Relaxed point defects in AlGa4N5 (I-4m2)

Each is one defect in a periodic cell, named by the atoms that it adds and removes. Nearby atoms may have rearranged, and its site needn't be the most stable one. Unless it was free, the lattice is the bulk crystal's, which may come from another functional.

N in place of one Al atom (Al8Ga36N46, charge -1, atomic moments summing to 0.7 μB), loosely relaxed in r2SCAN+rVV10:
90
Lattice="9.474 0 0 0 9.474 0 4.737 4.737 11.1456" pbc="T T T"
Al 6.322 3.139 0.012
Al 0.017 3.166 0.022
Al 6.336 9.447 0.09
N 9.291 7.955 0.93
N 6.306 4.725 1.045
N 3.156 4.758 1.032
N 9.458 4.81 1.011
N 3.135 7.917 1.014
N 3.189 1.605 1.051
N 6.326 1.574 1.069
N 9.476 1.736 1.118
N 6.257 7.856 1.068
Ga 1.551 1.619 2.129
Ga 1.518 7.997 2.073
Ga 4.74 1.593 2.198
Ga 7.954 1.611 2.167
Ga 4.726 4.736 2.183
Ga 1.558 4.769 2.152
Ga 7.9 4.751 2.172
Ga 4.679 7.891 2.194
Ga 7.81 7.939 2.206
N 1.543 6.394 3.24
N 1.597 3.211 3.318
N 4.743 3.17 3.329
N 7.884 3.2 3.339
N 4.721 6.316 3.319
N 7.887 6.345 3.306
N 1.568 9.504 3.283
N 4.726 9.474 3.32
N 7.877 9.499 3.329
Ga 3.155 3.175 4.441
Ga 9.484 3.182 4.427
Ga 3.122 6.332 4.412
Ga 6.307 6.326 4.446
Ga 9.474 6.337 4.425
Ga 3.135 9.474 4.429
Ga 9.478 9.484 4.423
Ga 6.321 3.181 4.455
Ga 6.302 9.49 4.452
N 9.471 11.062 5.546
N 3.159 4.762 5.564
N 6.322 4.76 5.584
N 9.493 4.765 5.567
N 3.159 7.893 5.569
N 6.317 7.904 5.577
N 9.503 7.904 5.565
N 3.149 11.054 5.56
N 6.306 11.065 5.574
Ga 4.74 4.747 6.704
Ga 11.066 4.734 6.706
Ga 7.911 4.754 6.713
Ga 4.738 7.882 6.712
Ga 7.919 7.912 6.687
Ga 11.072 7.852 6.722
Ga 11.037 11.031 6.679
Ga 4.729 11.054 6.696
Ga 7.897 11.072 6.689
N 7.96 6.355 7.802
N 11.04 9.45 7.813
N 4.727 9.47 7.824
N 7.898 9.489 7.812
N 4.719 12.634 7.816
N 7.898 12.632 7.805
N 11.032 12.612 7.806
N 4.773 6.306 7.855
N 11.138 6.271 7.897
Ga 12.612 9.408 8.946
Ga 6.321 9.491 8.95
Ga 12.609 12.535 8.915
Ga 6.376 6.334 8.984
Ga 9.509 6.308 8.976
Ga 9.467 9.471 8.957
Ga 9.455 12.643 8.959
Ga 6.289 12.708 9.002
Ga 12.748 6.236 9.07
N 6.584 4.793 9.97
N 9.581 4.735 10.116
N 6.328 7.937 10.096
N 9.485 7.899 10.106
N 12.638 7.86 10.118
N 12.563 10.981 10.067
N 6.302 11.071 10.08
N 9.45 11.054 10.094
N 12.711 4.531 10.27
N 13.926 13.313 10.742
Al 14.166 11.067 11.048
Al 7.948 4.778 11.127
Al 7.897 7.905 11.143
Al 11.016 11.03 11.142
Al 7.867 11.068 11.125

Ga in place of one N atom (Al9Ga37N44, charge +2, atomic moments summing to 1.5 μB), relaxed in r2SCAN+rVV10:
90
Lattice="9.474 0 0 0 9.474 0 4.737 4.737 11.1456" pbc="T T T"
Al 3.17 0.012 -0.001
Al 6.307 0.009 -0.001
Al 9.469 0.018 0.026
Al 3.167 3.148 -0.001
Al 6.304 3.146 -0.001
Al 9.477 3.138 0.025
N 3.17 1.581 1.044
N 6.307 1.576 1.044
N 3.174 4.741 1.015
N 6.282 4.748 1
N 9.473 4.739 1.033
N 3.194 7.885 1.002
N 6.305 7.892 1.016
N 9.48 7.892 1.034
N 9.475 1.579 1.075
Ga 1.607 4.767 2.124
Ga 7.848 4.79 2.098
Ga 1.628 7.844 2.101
Ga 7.874 7.867 2.126
Ga 1.596 1.576 2.163
Ga 4.739 1.579 2.187
Ga 7.881 1.584 2.162
Ga 4.734 4.739 2.177
Ga 4.745 7.894 2.176
N 7.812 3.211 3.226
N 1.669 9.425 3.229
N 1.601 3.18 3.276
N 4.724 3.159 3.318
N 1.588 6.312 3.299
N 4.739 6.317 3.307
N 7.891 6.32 3.299
N 4.759 9.474 3.316
N 7.886 9.458 3.282
Ga 9.419 3.461 4.17
Ga 9.544 9.173 4.18
Ga 3.157 3.175 4.444
Ga 6.296 3.183 4.438
Ga 3.168 6.312 4.434
Ga 6.311 6.316 4.435
Ga 9.476 6.314 4.406
Ga 3.188 9.448 4.437
Ga 6.323 9.453 4.444
N 3.16 4.736 5.572
N 6.312 4.741 5.571
N 9.471 4.761 5.575
N 3.165 7.888 5.571
N 6.317 7.892 5.571
N 9.482 7.866 5.575
N 3.175 11.046 5.57
N 6.304 11.056 5.569
Ga 9.463 11.062 5.561
Ga 4.736 4.745 6.706
Ga 11.071 4.733 6.697
Ga 7.872 4.761 6.702
Ga 4.741 7.884 6.706
Ga 7.88 7.893 6.697
Ga 11.078 7.861 6.704
Ga 4.74 11.052 6.737
Ga 11.347 10.986 6.971
Ga 7.598 11.107 6.983
N 4.737 6.314 7.836
N 7.894 6.329 7.828
N 11.054 6.295 7.829
N 4.74 9.465 7.842
N 4.733 12.638 7.842
N 11.1 9.383 7.912
N 7.875 9.45 7.867
N 11.068 12.643 7.86
N 7.846 12.716 7.915
Ga 6.315 6.319 8.966
Ga 9.474 6.315 8.957
Ga 12.633 6.308 8.967
Ga 6.286 9.445 9.019
Ga 12.682 9.425 9.041
Ga 9.477 9.455 8.983
Ga 9.469 12.649 8.982
Ga 6.264 12.68 9.043
Ga 12.66 12.656 9.017
N 9.477 4.748 10.1
N 12.635 4.749 10.126
N 6.305 4.771 10.143
N 6.312 7.879 10.128
N 9.471 7.883 10.1
N 12.642 7.859 10.14
N 12.634 11.049 10.106
N 6.313 11.055 10.107
N 9.473 11.053 10.067
Al 7.914 11.05 11.118
Al 4.737 11.053 11.144
Al 11.034 11.058 11.117

Ga in place of one N atom (Al9Ga37N44, charge +4), loosely relaxed in r2SCAN+rVV10:
90
Lattice="9.474 0 0 0 9.474 0 4.737 4.737 11.1456" pbc="T T T"
N 3.16 1.581 1.035
N 6.293 1.58 1.022
N 9.481 1.579 1.032
N 3.172 4.745 1.011
N 6.317 4.73 1.048
N 3.172 7.891 1.012
N 6.318 7.903 1.049
N 9.471 4.732 1.052
N 9.472 7.901 1.053
Ga 7.879 1.578 2.026
Ga 1.59 1.582 2.142
Ga 1.616 4.78 2.118
Ga 7.887 4.781 2.139
Ga 1.616 7.858 2.12
Ga 7.887 7.851 2.14
Ga 4.724 1.583 2.163
Ga 4.725 4.759 2.158
Ga 4.725 7.878 2.159
N 1.633 3.172 3.264
N 4.715 3.165 3.288
N 1.578 6.319 3.311
N 4.735 6.319 3.312
N 7.89 6.316 3.331
N 1.635 9.466 3.264
N 4.717 9.473 3.287
N 7.894 3.099 3.368
N 7.896 9.535 3.368
Ga 9.617 3.499 4.289
Ga 9.619 9.137 4.289
Ga 3.172 3.186 4.439
Ga 6.191 3.282 4.435
Ga 3.164 6.317 4.438
Ga 6.294 6.317 4.445
Ga 9.478 6.317 4.429
Ga 3.174 9.449 4.439
Ga 6.193 9.352 4.435
Ga 8.22 11.054 4.694
N 3.16 11.054 5.544
N 6.371 11.055 5.529
N 3.155 4.74 5.571
N 6.306 4.758 5.594
N 9.475 4.775 5.614
N 3.157 7.894 5.571
N 6.308 7.876 5.594
N 9.478 7.859 5.614
Ga 4.718 4.756 6.723
Ga 7.872 4.757 6.723
Ga 11.083 4.762 6.725
Ga 4.72 7.874 6.724
Ga 7.874 7.876 6.723
Ga 11.085 7.868 6.726
Ga 4.712 11.053 6.741
Ga 11.251 11.051 6.846
Ga 7.675 11.055 7.061
N 4.731 6.315 7.846
N 7.892 6.315 7.837
N 11.056 6.314 7.845
N 4.741 9.474 7.822
N 11.039 9.464 7.82
N 4.74 12.632 7.822
N 11.037 12.64 7.82
N 7.886 9.425 7.883
N 7.884 12.682 7.886
Ga 6.31 6.314 8.97
Ga 9.473 6.315 8.967
Ga 12.632 6.314 8.976
Ga 6.272 9.442 9.022
Ga 9.489 9.462 8.998
Ga 12.644 9.466 8.986
Ga 9.488 12.647 9
Ga 12.644 12.637 8.986
Ga 6.271 12.662 9.024
N 9.476 4.743 10.102
N 12.629 4.734 10.105
N 6.311 4.75 10.12
N 6.311 7.88 10.119
N 9.475 7.891 10.1
N 12.63 7.896 10.105
N 6.308 11.052 10.104
N 9.485 11.054 10.093
N 12.63 11.052 10.099
Al 4.735 4.735 11.136
Al 7.901 4.744 11.137
Al 11.044 4.733 11.129
Al 4.735 7.897 11.136
Al 7.901 7.891 11.136
Al 11.043 7.901 11.127
Al 7.905 11.055 11.121
Al 11.055 11.054 11.141
Al 14.203 11.053 11.143

Ga in place of one N atom (Al9Ga37N44, charge -2), loosely relaxed in r2SCAN+rVV10:
90
Lattice="9.474 0 0 0 9.474 0 4.737 4.737 11.1456" pbc="T T T"
Al 3.159 6.313 0.014
Al 6.313 6.313 0.011
Al 3.189 3.193 0.059
Al 6.286 3.192 0.058
Al 3.188 9.434 0.057
Al 6.284 9.434 0.057
N 3.172 1.576 1.046
N 6.303 1.576 1.046
N 9.475 1.579 0.974
N 9.474 4.747 1.036
N 9.474 7.884 1.036
N 3.183 4.763 1.093
N 6.293 4.762 1.09
N 3.182 7.865 1.092
N 6.293 7.865 1.09
Ga 1.552 1.576 2.122
Ga 7.924 1.578 2.12
Ga 4.738 1.577 2.181
Ga 1.568 4.746 2.178
Ga 7.906 4.747 2.176
Ga 4.738 4.763 2.239
Ga 1.567 7.882 2.179
Ga 4.738 7.862 2.237
Ga 7.906 7.882 2.178
N 1.55 3.134 3.258
N 4.737 3.143 3.303
N 7.927 3.136 3.257
N 1.569 6.314 3.316
N 7.905 6.314 3.316
N 1.55 9.494 3.259
N 4.738 9.483 3.301
N 7.927 9.495 3.256
N 4.738 6.313 3.377
Ga 3.12 3.124 4.38
Ga 6.356 3.126 4.377
Ga 9.474 3.158 4.431
Ga 3.121 9.501 4.379
Ga 6.356 9.504 4.375
Ga 9.474 9.466 4.431
Ga 3.145 6.313 4.48
Ga 6.329 6.314 4.48
Ga 9.474 6.313 4.46
N 3.082 4.662 5.477
N 6.383 4.664 5.477
N 3.083 7.965 5.476
N 6.391 7.968 5.472
N 3.143 11.05 5.538
N 6.331 11.051 5.535
N 9.471 4.723 5.569
N 9.475 7.903 5.57
N 9.474 11.049 5.561
Ga 4.73 4.57 6.567
Ga 4.739 8.064 6.559
Ga 7.876 4.746 6.712
Ga 11.064 4.744 6.713
Ga 7.881 7.884 6.712
Ga 11.068 7.883 6.714
Ga 11.056 11.05 6.699
Ga 4.738 11.05 6.661
Ga 7.89 11.051 6.697
Ga 4.744 6.321 7.842
N 7.991 6.314 7.839
N 10.961 6.312 7.839
N 7.897 9.476 7.831
N 11.051 9.475 7.833
N 4.74 9.57 7.83
N 4.736 12.534 7.828
N 7.896 12.626 7.83
N 11.049 12.625 7.831
Ga 9.476 6.315 9.006
Ga 6.309 9.463 8.959
Ga 9.473 9.468 8.964
Ga 12.642 9.459 8.957
Ga 6.308 12.639 8.957
Ga 9.472 12.631 8.963
Ga 12.639 12.637 8.956
Ga 6.49 6.313 9.12
Ga 12.462 6.308 9.116
N 9.473 4.716 10.138
N 9.474 7.911 10.14
N 12.621 11.05 10.115
N 6.326 11.052 10.116
N 9.472 11.05 10.112
N 6.386 4.651 10.209
N 12.562 4.651 10.208
N 6.387 7.976 10.211
N 12.564 7.971 10.208
Al 4.736 4.725 11.11
Al 4.737 7.903 11.11
Al 4.736 11.052 11.132

Ga in place of one N atom (Al9Ga37N44, charge +3, atomic moments summing to 0.7 μB), loosely relaxed in r2SCAN+rVV10:
90
Lattice="9.474 0 0 0 9.474 0 4.737 4.737 11.1456" pbc="T T T"
Al 9.461 0 0
N 3.175 1.582 1.026
N 6.311 1.581 1.038
N 9.474 1.578 1.047
N 3.185 4.749 0.998
N 3.183 7.882 0.993
N 6.32 7.899 1.049
N 6.322 4.728 1.052
N 9.462 4.729 1.054
N 9.458 7.895 1.052
Ga 1.603 1.573 2.134
Ga 7.887 1.572 2.088
Ga 1.624 4.786 2.095
Ga 1.621 7.842 2.093
Ga 4.734 1.582 2.168
Ga 4.73 4.753 2.164
Ga 7.884 4.772 2.159
Ga 4.728 7.881 2.159
Ga 7.882 7.865 2.166
N 1.678 3.188 3.223
N 1.691 9.431 3.207
N 4.737 3.167 3.291
N 1.577 6.313 3.301
N 4.734 6.318 3.31
N 7.885 6.313 3.336
N 4.736 9.469 3.285
N 7.91 3.099 3.402
N 7.895 9.52 3.383
Ga 9.664 3.507 4.251
Ga 9.677 9.199 4.272
Ga 3.189 3.179 4.433
Ga 3.16 6.315 4.434
Ga 9.475 6.334 4.428
Ga 3.189 9.451 4.427
Ga 6.214 3.235 4.466
Ga 6.292 6.314 4.455
Ga 6.217 9.388 4.453
Ga 8.396 11.069 4.806
N 6.28 11.045 5.544
N 3.13 11.052 5.538
N 3.155 4.737 5.567
N 6.304 4.751 5.597
N 9.479 4.771 5.599
N 3.157 7.893 5.565
N 6.305 7.877 5.594
N 9.482 7.882 5.591
Ga 4.718 4.747 6.724
Ga 7.873 4.742 6.726
Ga 11.078 4.756 6.718
Ga 4.72 7.878 6.722
Ga 7.877 7.896 6.718
Ga 11.077 7.874 6.714
Ga 4.69 11.048 6.738
Ga 11.18 11.049 6.798
Ga 7.714 11.076 7.024
N 4.73 6.312 7.843
N 7.895 6.321 7.829
N 11.057 6.315 7.834
N 4.713 9.468 7.829
N 11.02 9.465 7.814
N 4.711 12.63 7.831
N 11.017 12.635 7.814
N 7.851 9.429 7.903
N 7.843 12.701 7.931
Ga 6.312 6.314 8.969
Ga 9.474 6.316 8.96
Ga 12.63 6.312 8.972
Ga 6.254 9.446 9.018
Ga 9.466 9.46 8.988
Ga 12.622 9.465 8.98
Ga 9.467 12.65 8.997
Ga 12.619 12.633 8.981
Ga 6.245 12.661 9.031
N 9.481 4.749 10.105
N 12.622 4.734 10.106
N 6.299 4.757 10.132
N 6.303 7.878 10.125
N 9.48 7.888 10.1
N 12.624 7.892 10.105
N 6.289 11.05 10.115
N 12.614 11.049 10.098
N 9.485 11.052 10.088
Al 7.901 4.744 11.133
Al 11.046 4.736 11.14
Al 7.902 7.891 11.13
Al 11.046 7.895 11.136
Al 14.202 7.89 11.142
Al 7.903 11.053 11.103
Al 11.047 11.052 11.144
Al 14.183 11.051 11.144

Ga in place of one N atom (Al9Ga37N44, charge +1, atomic moments summing to 2.2 μB), relaxed in r2SCAN+rVV10:
90
Lattice="9.474 0 0 0 9.474 0 4.737 4.737 11.1456" pbc="T T T"
Al 9.473 0.017 0.029
Al 3.168 3.148 -0.001
Al 6.306 3.148 0
Al 9.473 3.139 0.028
N 3.167 1.578 1.043
N 6.308 1.578 1.044
N 3.185 4.747 1.005
N 6.296 4.748 1.005
N 9.477 4.741 1.033
N 3.184 7.887 1.006
N 6.297 7.886 1.006
N 9.477 7.89 1.032
N 9.474 1.579 1.076
Ga 1.617 4.773 2.118
Ga 7.865 4.774 2.118
Ga 1.616 7.863 2.119
Ga 7.865 7.862 2.119
Ga 1.592 1.58 2.173
Ga 4.738 1.579 2.186
Ga 7.883 1.58 2.175
Ga 4.741 4.74 2.174
Ga 4.74 7.895 2.173
N 1.63 3.201 3.249
N 7.848 3.202 3.25
N 1.628 9.435 3.25
N 4.74 3.163 3.309
N 1.589 6.318 3.295
N 4.74 6.318 3.306
N 7.892 6.318 3.296
N 7.849 9.434 3.251
N 4.738 9.47 3.309
Ga 9.477 3.43 4.224
Ga 9.477 9.201 4.227
Ga 3.168 3.171 4.439
Ga 6.311 3.169 4.44
Ga 3.165 6.315 4.436
Ga 6.314 6.313 4.436
Ga 9.478 6.315 4.41
Ga 3.165 9.459 4.439
Ga 6.309 9.457 4.439
N 3.162 4.738 5.571
N 6.316 4.737 5.571
N 9.477 4.788 5.581
N 9.476 7.842 5.582
N 3.161 7.892 5.571
N 6.315 7.89 5.571
N 6.264 11.05 5.562
N 3.211 11.051 5.561
Ga 9.474 11.053 5.571
Ga 4.739 4.74 6.706
Ga 7.883 4.742 6.702
Ga 11.07 4.744 6.704
Ga 4.738 7.888 6.707
Ga 7.882 7.885 6.703
Ga 11.068 7.887 6.704
Ga 4.737 11.049 6.733
Ga 7.623 11.048 6.918
Ga 11.326 11.049 6.917
N 4.737 6.313 7.837
N 7.891 6.313 7.834
N 11.058 6.315 7.834
N 4.736 9.464 7.848
N 4.737 12.636 7.846
N 7.853 9.421 7.893
N 11.093 9.423 7.894
N 7.853 12.677 7.892
N 11.094 12.678 7.891
Ga 6.314 6.312 8.97
Ga 9.475 6.316 8.957
Ga 12.633 6.313 8.97
Ga 6.281 9.436 9.025
Ga 12.665 9.438 9.024
Ga 9.473 9.461 8.971
Ga 9.474 12.643 8.967
Ga 6.281 12.663 9.024
Ga 12.666 12.663 9.023
N 9.475 4.745 10.098
N 6.306 4.757 10.137
N 12.641 4.757 10.137
N 6.307 7.869 10.138
N 9.474 7.886 10.101
N 12.641 7.87 10.137
N 6.312 11.05 10.11
N 9.474 11.054 10.067
N 12.637 11.051 10.11
Al 7.905 4.747 11.143
Al 11.043 4.746 11.144
Al 4.738 11.052 11.144
Al 7.913 11.054 11.115
Al 11.035 11.054 11.114

Ga in place of one N atom (Al9Ga37N44, charge -1, atomic moments summing to 0.8 μB), loosely relaxed in r2SCAN+rVV10:
90
Lattice="9.474 0 0 0 9.474 0 4.737 4.737 11.1456" pbc="T T T"
Al 3.159 6.319 0.013
Al 6.314 6.308 0.012
Al 3.181 9.444 0.048
Al 3.2 3.203 0.071
Al 6.293 3.184 0.05
Al 6.275 9.427 0.068
N 3.17 1.58 1.045
N 6.305 1.574 1.046
N 9.475 1.578 0.981
N 9.472 4.747 1.038
N 9.478 7.882 1.038
N 3.184 4.772 1.096
N 6.3 4.753 1.083
N 3.174 7.876 1.082
N 6.291 7.858 1.093
Ga 1.555 1.571 2.13
Ga 7.922 1.584 2.129
Ga 4.738 1.577 2.182
Ga 1.569 4.746 2.179
Ga 7.906 4.746 2.179
Ga 4.744 4.762 2.234
Ga 1.569 7.883 2.181
Ga 4.731 7.866 2.23
Ga 7.906 7.883 2.178
N 1.541 3.133 3.258
N 4.734 3.146 3.306
N 7.916 3.143 3.271
N 1.567 6.316 3.315
N 7.907 6.313 3.314
N 1.559 9.487 3.271
N 4.739 9.482 3.305
N 7.934 9.495 3.256
N 4.739 6.315 3.374
Ga 3.11 3.109 4.368
Ga 6.346 3.13 4.389
Ga 9.47 3.157 4.433
Ga 3.128 9.493 4.39
Ga 6.363 9.517 4.365
Ga 9.478 9.468 4.432
Ga 3.139 6.312 4.462
Ga 6.336 6.315 4.463
Ga 9.474 6.314 4.456
N 3.048 4.659 5.457
N 6.353 4.681 5.499
N 3.118 7.945 5.503
N 6.425 7.969 5.457
N 3.143 11.046 5.545
N 6.329 11.052 5.544
N 9.455 4.727 5.571
N 9.491 7.9 5.572
N 9.474 11.049 5.563
Ga 4.665 4.559 6.506
Ga 4.806 8.069 6.505
Ga 7.87 4.741 6.712
Ga 11.042 4.737 6.708
Ga 7.904 7.891 6.709
Ga 11.074 7.887 6.714
Ga 4.736 11.048 6.664
Ga 11.053 11.049 6.699
Ga 7.894 11.052 6.698
Ga 4.739 6.314 7.841
N 7.963 6.316 7.843
N 10.984 6.311 7.843
N 4.741 9.53 7.82
N 7.899 9.476 7.831
N 11.053 9.473 7.833
N 4.734 12.566 7.819
N 7.895 12.629 7.83
N 11.049 12.626 7.832
Ga 9.474 6.315 9.005
Ga 6.317 9.478 8.962
Ga 9.475 9.471 8.966
Ga 12.638 9.455 8.957
Ga 6.312 12.644 8.955
Ga 9.472 12.629 8.966
Ga 12.633 12.622 8.962
Ga 12.447 6.25 9.159
Ga 6.504 6.376 9.161
N 9.471 4.719 10.134
N 9.477 7.909 10.136
N 12.626 11.038 10.11
N 6.323 11.063 10.109
N 9.474 11.051 10.111
N 12.561 4.628 10.223
N 6.369 4.684 10.18
N 12.579 7.942 10.182
N 6.389 7.999 10.224
Al 4.739 7.908 11.127
Al 4.738 11.052 11.136
Al 4.735 14.195 11.126

Al in place of one N atom (Al10Ga36N44, charge +2), loosely relaxed in r2SCAN+rVV10:
90
Lattice="9.474 0 0 0 9.474 0 4.737 4.737 11.1456" pbc="T T T"
Al 0.006 6.314 0.003
N 3.148 1.582 1.026
N 6.26 1.582 0.997
N 9.508 1.58 1.014
N 3.155 4.746 1.013
N 6.306 4.734 1.044
N 3.154 7.887 1.011
N 6.303 7.895 1.04
N 9.471 4.728 1.058
N 9.469 7.899 1.056
Ga 7.873 1.577 1.93
Ga 1.6 4.766 2.149
Ga 1.6 7.861 2.147
Ga 7.874 7.868 2.15
Ga 1.596 1.58 2.16
Ga 4.703 1.582 2.164
Ga 4.708 4.758 2.153
Ga 7.879 4.761 2.153
Ga 4.707 7.875 2.151
N 7.807 3.106 3.313
N 1.626 3.172 3.268
N 4.664 3.169 3.288
N 1.587 6.314 3.315
N 4.736 6.317 3.311
N 7.894 6.315 3.327
N 1.629 9.456 3.257
N 4.659 9.468 3.283
N 7.791 9.519 3.294
Ga 9.596 9.385 4.35
Ga 6.126 3.31 4.448
Ga 9.597 3.252 4.363
Ga 3.163 6.317 4.449
Ga 6.304 6.314 4.443
Ga 9.488 6.318 4.435
Ga 6.12 9.318 4.44
Al 7.898 11.043 4.416
Ga 3.132 3.159 4.479
Ga 3.128 9.478 4.476
N 6.392 11.052 5.477
N 3.161 4.743 5.579
N 9.486 4.715 5.575
N 6.306 4.772 5.604
N 3.163 7.893 5.577
N 6.305 7.86 5.601
N 9.49 7.921 5.569
N 3.081 11.055 5.615
Ga 7.898 4.73 6.724
Ga 11.079 4.742 6.737
Ga 4.718 4.754 6.738
Ga 4.72 7.877 6.737
Ga 7.901 7.906 6.716
Ga 11.08 7.893 6.733
Ga 4.741 11.054 6.721
Ga 10.957 11.06 6.881
Ga 8.4 11.063 6.989
N 7.902 6.32 7.818
N 11.051 6.318 7.84
N 4.765 9.478 7.817
N 4.763 12.629 7.82
N 4.726 6.315 7.857
N 7.921 9.436 7.878
N 11.108 9.415 7.901
N 7.916 12.679 7.89
N 11.109 12.697 7.909
Ga 6.322 6.316 8.961
Ga 9.471 6.317 8.965
Ga 12.625 6.315 8.986
Ga 9.515 9.44 9.008
Ga 6.33 9.48 8.96
Ga 12.679 9.468 8.988
Ga 6.326 12.628 8.967
Ga 12.679 12.636 8.993
Ga 9.515 12.673 9.012
N 6.318 4.737 10.098
N 12.643 4.743 10.132
N 9.469 4.76 10.123
N 6.321 7.899 10.093
N 9.469 7.878 10.118
N 12.642 7.889 10.128
N 6.312 11.052 10.103
N 9.488 11.055 10.102
N 12.65 11.051 10.118
Al 7.889 4.741 11.135
Al 4.758 7.907 11.124
Al 7.89 7.895 11.133
Al 11.041 7.909 11.121
Al 7.9 11.054 11.114
Al 11.061 11.052 11.135
Al 4.757 14.199 11.128
Al 11.041 14.199 11.124

Al in place of one N atom (Al10Ga36N44, charge +4), loosely relaxed in r2SCAN+rVV10:
90
Lattice="9.474 0 0 0 9.474 0 4.737 4.737 11.1456" pbc="T T T"
Al 3.159 3.142 0
Al 9.475 3.143 0.008
Al 3.145 6.291 0.013
Al 6.331 6.292 0.01
Al 3.144 9.471 0.015
Al 6.331 9.471 0.014
N 3.159 1.566 1.034
N 6.314 1.566 1.032
N 9.475 1.555 1.032
N 3.162 4.72 1.032
N 6.313 4.721 1.028
N 9.476 4.732 1.032
N 3.153 7.88 1.027
N 6.324 7.88 1.027
N 9.477 7.88 1.031
Ga 1.588 1.547 2.137
Ga 7.885 1.546 2.134
Ga 1.594 4.75 2.134
Ga 7.881 4.749 2.13
Ga 4.738 7.876 2.148
Ga 7.898 7.858 2.15
Ga 4.738 1.565 2.162
Ga 4.739 4.722 2.163
Ga 1.582 7.858 2.151
N 1.615 3.138 3.27
N 4.739 3.143 3.295
N 7.862 3.138 3.266
N 1.577 6.29 3.319
N 4.738 6.307 3.279
N 7.899 6.289 3.318
N 1.588 9.464 3.308
N 4.737 9.452 3.278
N 7.89 9.464 3.308
Ga 9.474 3.23 4.161
Ga 9.476 9.272 4.302
Ga 3.18 3.149 4.408
Ga 6.298 3.149 4.407
Ga 3.184 6.321 4.399
Ga 6.292 6.32 4.398
Ga 9.474 6.308 4.401
Ga 3.186 9.423 4.399
Ga 6.288 9.422 4.397
N 3.194 4.729 5.526
N 6.28 4.728 5.525
N 3.19 11.025 5.521
N 6.285 11.025 5.517
N 9.475 4.647 5.624
N 3.16 7.877 5.558
N 6.314 7.876 5.557
N 9.476 7.865 5.588
Al 9.473 3.098 6.659
Ga 4.737 4.738 6.692
Ga 7.72 4.891 6.693
Ga 11.228 4.89 6.694
Ga 4.737 7.872 6.69
Ga 7.869 7.872 6.689
Ga 11.08 7.872 6.692
Ga 7.682 10.879 6.731
Ga 11.276 10.882 6.744
Ga 4.741 11.02 6.704
N 4.739 6.3 7.821
N 7.891 9.418 7.85
N 4.738 9.452 7.819
N 4.739 12.615 7.797
N 7.972 12.626 7.759
N 10.978 12.621 7.758
N 7.887 6.335 7.853
N 11.062 6.335 7.855
N 11.058 9.418 7.854
Ga 6.292 6.32 8.986
Ga 9.473 6.315 8.976
Ga 12.66 6.32 8.986
Ga 6.286 9.441 8.993
Ga 9.473 9.441 8.984
Ga 12.667 9.439 8.995
Ga 6.286 12.622 8.979
Ga 12.671 12.622 8.982
Ga 9.473 12.62 9.186
N 6.325 4.718 10.081
N 12.625 4.719 10.08
N 9.474 4.753 10.129
N 6.313 7.881 10.114
N 9.474 7.878 10.102
N 12.638 7.879 10.115
N 6.326 11.046 10.077
N 9.474 11.008 10.126
N 12.626 11.045 10.077
Al 11.052 7.879 11.144
Al 4.739 11.045 11.133
Al 4.738 14.192 11.134

Al in place of one N atom (Al10Ga36N44, charge -2), loosely relaxed in r2SCAN+rVV10:
90
Lattice="9.474 0 0 0 9.474 0 4.737 4.737 11.1456" pbc="T T T"
Al 9.478 3.164 0.014
Al 9.471 6.317 0.027
Al 9.477 9.47 0.015
N 6.21 1.579 0.932
N 3.107 1.581 1.018
N 9.463 1.582 1.029
N 6.309 4.746 1.022
N 3.145 4.759 0.988
N 3.145 7.88 0.991
N 6.31 7.892 1.024
N 9.462 4.735 1.061
N 9.462 7.899 1.062
Ga 7.796 1.579 1.963
Ga 4.677 1.582 2.145
Ga 4.706 4.766 2.127
Ga 4.707 7.875 2.13
Ga 1.541 1.586 2.231
Ga 1.591 4.746 2.176
Ga 7.883 4.704 2.208
Ga 1.589 7.899 2.179
Ga 7.884 7.934 2.207
N 7.674 3.071 3.222
N 4.625 3.193 3.227
N 4.632 9.448 3.232
N 7.703 9.569 3.235
N 1.623 3.205 3.27
N 1.595 6.321 3.299
N 4.737 6.32 3.298
N 7.899 6.319 3.312
N 1.613 9.444 3.275
Ga 6.113 3.273 4.379
Ga 3.158 6.317 4.446
Ga 6.32 6.318 4.437
Ga 9.497 6.314 4.448
Ga 6.128 9.368 4.383
Ga 3.134 3.142 4.466
Ga 3.13 9.493 4.466
Al 7.978 11.075 4.474
Ga 9.812 3.029 4.796
Ga 9.783 9.597 4.795
N 6.258 11.058 5.353
N 3.179 4.748 5.582
N 6.306 4.753 5.573
N 9.521 4.813 5.614
N 9.512 7.815 5.614
N 3.176 7.887 5.582
N 6.305 7.881 5.574
N 3.261 11.054 5.592
Ga 10.954 11.053 6.624
Ga 4.74 4.74 6.724
Ga 7.927 4.695 6.692
Ga 11.081 4.743 6.749
Ga 4.739 7.891 6.723
Ga 7.923 7.917 6.696
Ga 11.077 7.887 6.746
Ga 4.827 11.056 6.678
Ga 8.371 11.032 6.827
N 7.876 6.306 7.823
N 4.78 9.48 7.828
N 4.78 12.626 7.831
N 4.732 6.315 7.853
N 11.078 6.315 7.886
N 7.894 9.418 7.914
N 11.126 9.438 7.891
N 7.894 12.663 7.904
N 11.125 12.661 7.893
Ga 6.321 6.313 8.967
Ga 9.457 6.315 8.952
Ga 12.641 6.318 9.002
Ga 6.331 9.468 8.979
Ga 9.516 9.465 8.957
Ga 12.677 9.482 8.968
Ga 6.333 12.633 8.978
Ga 9.512 12.639 8.953
Ga 12.676 12.624 8.971
N 6.295 4.742 10.119
N 9.451 4.74 10.099
N 12.645 4.735 10.133
N 6.294 7.886 10.119
N 9.453 7.891 10.102
N 12.645 7.9 10.133
N 6.295 11.051 10.117
N 9.49 11.055 10.1
N 12.658 11.053 10.121
Al 7.876 4.74 11.135
Al 7.876 7.895 11.135
Al 11.026 7.918 11.107
Al 7.896 11.056 11.1
Al 11.065 11.055 11.13
Al 11.025 14.19 11.105
